Relaxed surfaces of GaMnFe4 (P3m1)

Miller indices refer to the conventional cell with roughly a = 4.1 Å, c = 5.1 Å. A slab's termination, or an adsorbate's site, needn't be the most stable one. Unless it was free, the lattice is the bulk crystal's, which may come from another functional.

A (0001) slab (12 Fe, 3 Ga and 3 Mn atoms, net moment 39.9 μB), relaxed in r2SCAN with the first 6 atoms held:
18
Lattice="4.0789 0 0 -2.0395 3.5324 0 0 0 28.3609" pbc="T T F"
Ga 0 0 12.149
Fe 2.039 1.177 12.996
Mn 0 2.355 13.743
Fe 0 0 14.645
Fe 2.039 1.177 15.47
Fe 0 2.355 16.211
Ga 0 0 7.192
Fe 2.039 1.177 7.749
Mn 0 2.355 8.64
Fe 0 0 9.66
Fe 2.039 1.177 10.432
Fe 0 2.355 11.182
Ga 0 0 17.201
Fe 2.039 1.177 17.934
Mn 0 2.355 18.775
Fe 0 0 19.881
Fe 2.039 1.177 20.311
Fe 0 2.355 21.21

A (0001) slab (24 Fe, 6 Ga and 6 Mn atoms, net moment 80.7 μB), relaxed in r2SCAN with the first 14 atoms held:
36
Lattice="4.0789 0 0 0 7.0649 0 0 0 29.3083" pbc="T T F"
Ga 0 0 12.149
Ga 2.039 3.532 12.149
Fe 2.039 1.177 12.996
Fe 0 4.71 12.996
Mn 0 2.355 13.743
Mn 2.039 5.887 13.743
Fe 0 0 14.645
Fe 2.039 3.532 14.645
Fe 2.039 1.177 15.47
Fe 0 4.71 15.47
Fe 0 2.355 16.211
Fe 2.039 5.887 16.211
Ga 0 0 17.159
Ga 2.039 3.532 17.159
Ga 0 0.068 7.213
Fe 2.039 1.412 7.783
Fe 0 4.572 8.056
Mn 2.039 6.061 8.518
Mn 0 2.21 8.855
Fe 2.039 3.578 9.403
Fe 0 6.975 9.704
Fe 2.039 1.194 10.451
Fe 0 4.675 10.451
Fe 2.039 5.89 11.178
Fe 0 2.342 11.269
Fe 2.039 1.179 17.93
Fe 0 4.7 17.994
Mn 0 2.307 18.789
Mn 2.039 5.92 18.791
Fe 2.039 3.564 19.614
Fe 0 7.007 19.947
Fe 2.039 1.262 20.351
Fe 0 4.591 20.509
Fe 2.039 6.01 21.262
Fe 0 2.193 21.367
Ga 2.039 3.5 22.037

A (10-12) slab (20 Fe, 5 Ga and 5 Mn atoms, net moment 69.1 μB), relaxed in r2SCAN with the first 6 atoms held:
30
Lattice="4.0789 0 0 0 8.6607 0 0 0 22.5541" pbc="T T F"
Fe 2.039 4.306 11.226
Fe 2.039 1.479 11.311
Fe 0 2.917 11.302
Ga 0 5.815 11.318
Fe 2.039 7.265 11.328
Mn 0 8.658 11.256
Mn 0 5.812 7.01
Fe 2.039 1.398 7.134
Ga 0 2.832 7.107
Fe 2.039 7.366 7.168
Fe 0 0.043 7.333
Fe 2.039 4.295 7.339
Mn 2.039 2.846 9.236
Fe 0 4.361 9.198
Fe 2.039 5.828 9.223
Fe 0 7.201 9.175
Ga 2.039 0.032 9.302
Fe 0 1.477 9.282
Fe 2.039 0.009 13.301
Mn 2.039 5.787 13.274
Fe 0 1.423 13.427
Ga 2.039 2.938 13.35
Fe 0 4.348 13.437
Fe 0 7.303 13.352
Fe 2.039 1.299 15.296
Fe 0 5.867 15.291
Fe 2.039 7.238 15.311
Fe 2.039 4.527 15.375
Mn 0 2.916 15.69
Ga 0 8.607 15.655

A (10-11) slab (16 Fe, 4 Ga and 4 Mn atoms, net moment 54.6 μB), relaxed in r2SCAN with the first 10 atoms held:
24
Lattice="4.0789 0 0 2.0395 6.1296 0 0 0 25.3848" pbc="T T F"
Fe 4.079 3.457 10.558
Ga 2.039 2.086 11.033
Fe 4.079 0.633 11.449
Fe 4.079 5.478 11.984
Fe 2.039 4.126 12.471
Mn 4.079 2.71 12.914
Fe 2.039 1.421 13.445
Ga 4.079 0.051 13.92
Fe 4.079 4.727 14.336
Fe 2.039 3.443 14.871
Mn 2.039 0.858 7.105
Fe 2.039 5.369 7.788
Ga 4.079 3.957 7.981
Fe 2.039 2.818 8.631
Fe 4.079 1.425 9.002
Fe 2.039 0.016 9.5
Mn 2.039 4.764 10.081
Fe 4.079 2.124 15.309
Mn 2.039 0.676 15.794
Fe 2.039 5.468 16.491
Ga 4.079 4.132 16.85
Fe 2.039 2.734 17.251
Fe 4.079 1.488 17.616
Fe 2.039 0.236 18.121

A (01-11) slab (16 Fe, 4 Ga and 4 Mn atoms, net moment 54.9 μB), relaxed in r2SCAN with the first 12 atoms held:
24
Lattice="4.0789 0 0 -2.0395 6.1296 0 0 0 24.4489" pbc="T T F"
Fe 0 0.005 10.038
Ga 2.039 2.064 10.027
Mn 0 4.045 10.071
Fe 2.039 0.009 11.476
Fe 0 1.968 11.535
Fe 2.039 4.113 11.464
Fe 2.039 2.04 12.925
Ga 0 4.099 12.914
Mn 2.039 6.081 12.957
Fe 2.039 0.019 14.35
Fe 0 2.045 14.362
Fe 2.039 4.004 14.422
Mn 2.039 1.988 6.961
Ga 0 0.003 7.204
Fe 0 4.137 7.261
Fe 0 2.095 8.523
Fe 2.039 4.076 8.57
Fe 0 6.088 8.633
Fe 0 4.109 15.801
Ga 0 0.045 15.85
Mn 2.039 1.945 15.917
Fe 2.039 4.075 17.303
Fe 0 2.278 17.351
Fe 0 5.918 17.381

A (11-20) slab (24 Fe, 6 Ga and 6 Mn atoms, net moment 84.1 μB), relaxed in r2SCAN:
36
Lattice="5.0094 0 0 0 7.0649 0 0 0 24.4773" pbc="T T F"
Mn 1.883 4.833 6.535
Ga 0.429 0.122 6.824
Fe 3.329 2.504 7.098
Fe 2.956 0.008 7.181
Fe 0.836 2.588 7.216
Fe 4.329 4.807 7.262
Fe 4.152 1.079 8.981
Fe 2.319 3.593 9
Fe 0.82 5.78 8.974
Mn 1.67 1.124 9.097
Fe 3.286 5.827 9.242
Ga 4.811 3.476 9.35
Fe 3.212 2.292 11.136
Ga 4.951 6.973 11.109
Fe 0.754 2.263 11.24
Mn 1.479 4.656 11.19
Fe 3.941 4.655 11.335
Fe 2.433 7.002 11.261
Fe 3.941 1.123 13.142
Fe 2.433 3.469 13.217
Fe 0.754 5.796 13.237
Mn 1.479 1.124 13.287
Fe 3.212 5.824 13.341
Ga 4.951 3.44 13.369
Ga 4.811 7.009 15.127
Fe 3.286 2.295 15.236
Mn 1.67 4.656 15.38
Fe 2.319 0.06 15.477
Fe 0.82 2.247 15.503
Fe 4.152 4.611 15.496
Fe 4.329 1.274 17.215
Fe 2.956 3.541 17.296
Fe 0.836 6.121 17.261
Fe 3.329 6.037 17.38
Ga 0.429 3.654 17.653
Mn 1.883 1.301 17.942

A (01-12) slab (20 Fe, 5 Ga and 5 Mn atoms, net moment 69.4 μB), relaxed in r2SCAN with the first 12 atoms held:
30
Lattice="4.0789 0 0 0 8.6607 0 0 0 24.4707" pbc="T T F"
Ga 2.039 2.901 10.53
Fe 0 7.226 10.537
Fe 0 0.964 11.226
Fe 2.039 5.312 11.201
Fe 0 3.314 11.983
Mn 2.039 7.665 11.954
Fe 2.039 1.447 12.58
Ga 0 5.783 12.573
Fe 0 8.194 13.244
Fe 2.039 3.845 13.27
Mn 0 1.886 13.997
Fe 2.039 6.195 14.027
Fe 0 3.726 7.261
Mn 2.039 1.825 7.671
Fe 0 6.096 7.848
Fe 2.039 4.392 8.401
Ga 0 8.625 8.455
Fe 0 2.335 9.149
Fe 2.039 6.746 9.203
Fe 2.039 0.448 9.905
Mn 0 4.744 9.873
Fe 0 4.355 14.596
Ga 2.039 8.627 14.599
Fe 0 6.802 15.275
Fe 2.039 2.228 15.505
Fe 0 0.508 16.184
Mn 2.039 4.712 16.159
Ga 0 3.038 16.69
Fe 2.039 7.234 16.696
Fe 0 5.751 17.367

A (10-10) slab (12 Fe, 3 Ga and 3 Mn atoms, net moment 41.5 μB), relaxed in r2SCAN with the first 6 atoms held:
18
Lattice="4.0789 0 0 0 5.0094 0 0 0 23.6998" pbc="T T F"
Mn 0 1.628 10.672
Fe 0 4.096 10.672
Fe 2.039 0.881 11.85
Fe 2.039 3.354 11.85
Ga 0 0.034 13.027
Fe 0 2.53 13.027
Mn 2.039 2.119 6.906
Fe 2.039 4.638 7.179
Fe 0 0.929 8.164
Fe 0 3.433 8.304
Fe 2.039 2.559 9.427
Ga 2.039 0.062 9.58
Mn 2.039 1.585 14.218
Fe 2.039 4.038 14.166
Fe 0 3.438 15.398
Fe 0 1.009 15.563
Fe 2.039 2.426 16.468
Ga 2.039 4.925 16.451

A (10-13) slab (28 Fe, 7 Ga and 7 Mn atoms, net moment 95.9 μB), relaxed in r2SCAN with the first 16 atoms held:
42
Lattice="4.0789 0 0 2.0395 11.7217 0 0 0 24.4942" pbc="T T F"
Fe 4.079 6.775 10.421
Mn 2.039 8.159 10.594
Fe 4.079 9.609 10.906
Fe 2.039 11.026 11.148
Fe 2.039 0.686 11.316
Ga 4.079 2.155 11.669
Fe 2.039 3.582 11.931
Mn 4.079 4.966 12.104
Fe 2.039 6.416 12.416
Fe 4.079 7.833 12.658
Fe 2.039 9.214 12.825
Ga 4.079 10.684 13.179
Fe 4.079 0.388 13.441
Mn 2.039 1.772 13.613
Fe 4.079 3.222 13.925
Fe 2.039 4.639 14.167
Ga 4.079 0.046 7.196
Fe 2.039 1.411 7.333
Mn 4.079 2.866 7.526
Fe 2.039 4.386 7.838
Fe 4.079 5.685 8.259
Fe 2.039 7.045 8.31
Ga 4.079 8.471 8.573
Fe 2.039 9.826 8.751
Mn 4.079 11.302 9.016
Fe 4.079 1.094 9.434
Fe 2.039 2.517 9.602
Fe 4.079 3.889 9.82
Ga 2.039 5.33 10.187
Fe 4.079 5.989 14.427
Ga 2.039 7.459 14.691
Fe 4.079 8.849 14.962
Mn 2.039 10.329 15.126
Fe 2.039 0.14 15.597
Fe 4.079 1.497 15.556
Fe 2.039 2.806 15.939
Ga 4.079 4.147 16.356
Fe 2.039 5.521 16.388
Mn 4.079 7.043 16.873
Fe 2.039 8.633 16.952
Fe 4.079 9.927 17.066
Fe 2.039 11.439 17.249

A (01-14) slab (36 Fe, 9 Ga and 9 Mn atoms, net moment 124.5 μB), relaxed in r2SCAN with the first 18 atoms held:
54
Lattice="4.0789 0 0 0 14.9915 0 0 0 26.0655" pbc="T T F"
Ga 0 6.67 11.843
Fe 0 9.173 11.832
Fe 0 1.667 11.861
Fe 0 4.134 11.949
Mn 0 11.642 11.915
Fe 0 14.163 11.852
Fe 2.039 2.501 13.032
Fe 2.039 4.996 13.042
Ga 2.039 10 13.024
Fe 2.039 12.502 13.013
Fe 2.039 7.463 13.13
Mn 2.039 14.971 13.095
Fe 0 0.84 14.193
Fe 0 5.83 14.213
Fe 0 8.325 14.222
Ga 0 13.329 14.204
Mn 0 3.309 14.275
Fe 0 10.793 14.31
Fe 0 3.194 7.272
Fe 0 5.663 7.255
Mn 2.039 1.472 8.188
Fe 2.039 4.125 8.19
Fe 2.039 9.074 8.413
Fe 2.039 6.537 8.457
Fe 0 7.52 9.293
Fe 0 2.382 9.475
Mn 0 4.914 9.535
Fe 0 12.363 9.52
Ga 0 14.919 9.46
Fe 0 9.91 9.643
Fe 2.039 10.921 10.472
Ga 2.039 3.332 10.646
Fe 2.039 0.817 10.729
Fe 2.039 5.8 10.713
Mn 2.039 8.305 10.697
Fe 2.039 13.366 10.672
Ga 2.039 1.622 15.361
Fe 2.039 9.181 15.36
Fe 2.039 11.681 15.435
Fe 2.039 14.124 15.495
Fe 2.039 4.041 15.593
Mn 2.039 6.621 15.569
Fe 0 0.083 16.516
Ga 0 5.034 16.573
Fe 0 12.556 16.551
Mn 0 10.015 16.74
Fe 0 2.545 16.76
Fe 0 7.478 16.818
Ga 2.039 8.489 17.722
Fe 2.039 0.992 17.774
Mn 2.039 13.442 17.953
Fe 2.039 10.941 18.059
Fe 0 14.806 18.837
Ga 0 12.117 18.958

A (11-21) slab (24 Fe, 6 Ga and 6 Mn atoms, net moment 82.3 μB), relaxed in r2SCAN with the first 14 atoms held:
36
Lattice="6.46 0 0 2.5969 5.9151 0 0 0 25.2943" pbc="T T F"
Ga 2.623 1.713 10.599
Fe 1.992 4.114 10.918
Mn 5.147 0.549 11.2
Fe 4.559 2.977 11.54
Fe 3.91 5.367 11.851
Fe 7.061 1.799 12.13
Ga 6.508 4.25 12.488
Fe 3.28 0.736 12.807
Mn 2.572 3.086 13.089
Fe 8.443 5.514 13.429
Fe 5.198 1.989 13.739
Fe 4.486 4.336 14.019
Ga 1.336 0.872 14.376
Fe 7.164 3.273 14.696
Mn 6.566 1.107 7.236
Fe 3.408 4.437 7.151
Fe 5.734 3.531 7.811
Fe 2.513 0.106 8.058
Fe 1.969 2.567 8.273
Ga 7.749 5.014 8.571
Fe 4.522 1.576 8.825
Mn 3.868 3.881 9.384
Fe 0.659 0.389 9.642
Fe 6.512 2.779 9.949
Fe 5.798 5.167 10.207
Mn 6.439 5.648 14.992
Fe 3.26 2.186 15.351
Fe 2.613 4.571 15.616
Fe 5.779 1.019 15.866
Ga 5.273 3.412 16.308
Fe 4.627 5.768 16.743
Mn 1.278 2.287 17.065
Fe 7.179 4.821 17.184
Fe 3.999 1.272 17.428
Fe 3.207 3.788 17.761
Ga 6.442 0.252 18.106

A (11-22) slab (28 Fe, 7 Ga and 7 Mn atoms, net moment 96.3 μB), relaxed in r2SCAN with the first 16 atoms held:
42
Lattice="6.46 0 0 0 7.0649 0 0 0 25.3309" pbc="T T F"
Mn 3.859 1.177 10.775
Fe 0.601 4.71 10.752
Ga 1.336 0 11.35
Fe 4.559 3.532 11.344
Fe 1.992 2.355 11.884
Fe 5.198 5.887 11.865
Fe 5.773 1.177 12.333
Mn 2.572 4.71 12.356
Fe 3.271 0 12.926
Ga 0.048 3.532 12.931
Fe 3.91 2.355 13.446
Fe 0.704 5.887 13.466
Mn 1.284 1.177 13.938
Fe 4.486 4.71 13.915
Ga 5.22 0 14.513
Fe 1.983 3.532 14.507
Fe 5.761 5.372 7.161
Mn 0.054 0.877 7.415
Fe 3.17 4.507 7.612
Ga 3.88 6.946 8.031
Fe 0.591 3.411 8.171
Fe 4.582 2.33 8.531
Fe 1.316 5.84 8.668
Fe 1.978 1.213 9.034
Mn 5.099 4.64 9.247
Fe 5.833 7.029 9.73
Ga 2.604 3.507 9.805
Fe 0.042 2.316 10.264
Fe 3.254 5.886 10.279
Fe 2.627 5.884 15.013
Fe 5.87 2.348 15.124
Fe 3.218 1.185 15.494
Mn 6.446 4.755 15.525
Fe 0.7 0.063 16.061
Ga 3.908 3.493 16.163
Fe 1.371 2.339 16.604
Fe 4.522 5.825 16.744
Fe 1.928 4.752 17.092
Mn 5.114 1.199 17.318
Ga 2.623 0.064 17.624
Fe 6.026 3.768 17.641
Fe 0.153 6.077 18.045

A (02-21) slab (28 Fe, 7 Ga and 7 Mn atoms, net moment 96.6 μB), relaxed in r2SCAN with the first 16 atoms held:
42
Lattice="4.0789 0 0 -2.0395 10.6234 0 0 0 25.659" pbc="T T F"
Fe 0 0.705 10.78
Ga 0 7.106 11.02
Fe 2.039 2.788 11.294
Mn 2.039 9.001 11.601
Fe 0 4.735 11.856
Fe 2.039 0.397 12.137
Fe 2.039 6.604 12.446
Ga 0 2.381 12.686
Fe 0 8.687 12.96
Mn 2.039 4.276 13.266
Fe 0 0.011 13.522
Fe 0 6.296 13.803
Fe 2.039 1.879 14.111
Ga 2.039 8.28 14.352
Fe 0 3.963 14.625
Mn 0 10.175 14.932
Fe 0 4.128 7.233
Fe 2.039 0.084 7.329
Ga 2.039 5.887 7.694
Fe 0 1.658 7.859
Mn 0 7.998 7.92
Fe 2.039 3.503 8.41
Fe 2.039 9.929 8.694
Fe 0 5.546 9.076
Ga 2.039 1.249 9.455
Fe 2.039 7.548 9.55
Mn 0 3.125 9.873
Fe 0 9.444 10.099
Fe 2.039 5.122 10.462
Fe 2.039 5.912 15.173
Fe 0 1.592 15.524
Fe 0 7.75 15.811
Ga 2.039 3.562 16.02
Fe 2.039 9.889 16.31
Mn 0 5.374 16.598
Fe 2.039 1.233 16.977
Fe 2.039 7.491 17.143
Fe 0 2.991 17.543
Ga 0 9.411 17.706
Fe 2.039 5.149 18.076
Fe 0 6.864 18.406
Mn 0 0.575 18.507

A (21-32) slab (36 Fe, 9 Ga and 9 Mn atoms, net moment 124.5 μB), relaxed in r2SCAN with the first 18 atoms held:
54
Lattice="6.46 0 0 -1.3091 9.4832 0 0 0 23.764" pbc="T T F"
Ga 3.837 0.548 10.728
Fe 5.859 2.081 10.675
Fe 1.262 3.701 10.718
Fe 3.189 5.285 10.723
Mn 5.176 6.838 10.692
Fe 0.583 8.455 10.733
Fe 6.434 0.014 11.897
Fe 1.901 1.599 11.901
Mn 3.888 3.151 11.87
Fe 5.756 4.769 11.911
Ga 1.24 6.344 11.906
Fe 3.262 7.877 11.853
Fe 1.974 4.191 13.031
Mn 1.291 8.948 13.048
Fe 4.468 1.082 13.089
Ga -0.048 2.658 13.084
Fe 3.837 5.811 13.075
Fe -0.695 7.395 13.08
Mn 4.018 8.619 7.02
Fe 4.762 3.733 7.098
Fe 0.722 0.87 7.204
Ga 2.781 2.201 7.251
Fe 0.03 5.369 7.307
Fe 2.14 6.953 7.3
Mn 2.617 4.677 8.238
Fe 4.427 6.362 8.248
Ga -0.066 7.944 8.22
Fe 1.927 9.435 8.222
Fe 0.595 3.135 8.275
Fe 5.117 1.613 8.39
Mn 1.334 1.058 9.509
Fe 0.715 5.81 9.463
Fe 4.505 8.992 9.533
Fe 3.207 2.701 9.619
Ga 5.171 4.27 9.564
Fe 2.571 7.426 9.558
Fe 0.666 0.485 14.17
Fe 2.523 2.093 14.225
Ga 3.795 8.466 14.243
Fe 4.408 3.669 14.276
Mn -0.023 5.227 14.256
Fe 1.901 6.862 14.304
Fe 0.003 7.932 15.363
Fe 3.168 0.071 15.474
Fe 4.498 6.366 15.527
Mn 5.206 1.491 15.572
Fe 0.658 3.169 15.589
Ga 2.499 4.813 15.596
Fe 3.02 2.462 16.52
Fe 4.996 4.079 16.486
Ga 1.103 0.907 16.601
Fe 0.223 5.788 16.591
Fe 4.568 8.562 16.685
Mn 2.335 7.372 16.796
